Relaxed crystal structures

Ru2Al2Ge (P-3m1), relaxed in r2SCAN:
{"group": "P-3m1", "cell": {"a": 4.166, "c": 5.119}, "sites": [["Ge", "1a", 0, 0, 0], ["Ru", "2d", "1/3", "2/3", 0.1412], ["Al", "2d", "1/3", "2/3", 0.6302]]}

Ir2Al2Ge (P-3m1), relaxed in r2SCAN:
{"group": "P-3m1", "cell": {"a": 4.152, "c": 5.214}, "sites": [["Ge", "1a", 0, 0, 0], ["Ir", "2d", "1/3", "2/3", 0.1575], ["Al", "2d", "1/3", "2/3", 0.6351]]}

HfBe2Ge2 (P-3m1), relaxed in r2SCAN:
{"group": "P-3m1", "cell": {"a": 3.824, "c": 6.088}, "sites": [["Hf", "1a", 0, 0, 0], ["Be", "2d", "1/3", "2/3", 0.3419], ["Ge", "2d", "1/3", "2/3", 0.7333]]}

ZrBe2Ge2 (P-3m1), relaxed in r2SCAN:
{"group": "P-3m1", "cell": {"a": 3.843, "c": 6.134}, "sites": [["Zr", "1a", 0, 0, 0], ["Be", "2d", "1/3", "2/3", 0.3384], ["Ge", "2d", "1/3", "2/3", 0.729]]}

Ir2BeGe2 (P-3m1), relaxed in r2SCAN:
{"group": "P-3m1", "cell": {"a": 4.022, "c": 5.182}, "sites": [["Be", "1a", 0, 0, 0], ["Ir", "2d", "1/3", "2/3", 0.1673], ["Ge", "2d", "1/3", "2/3", 0.6546]]}
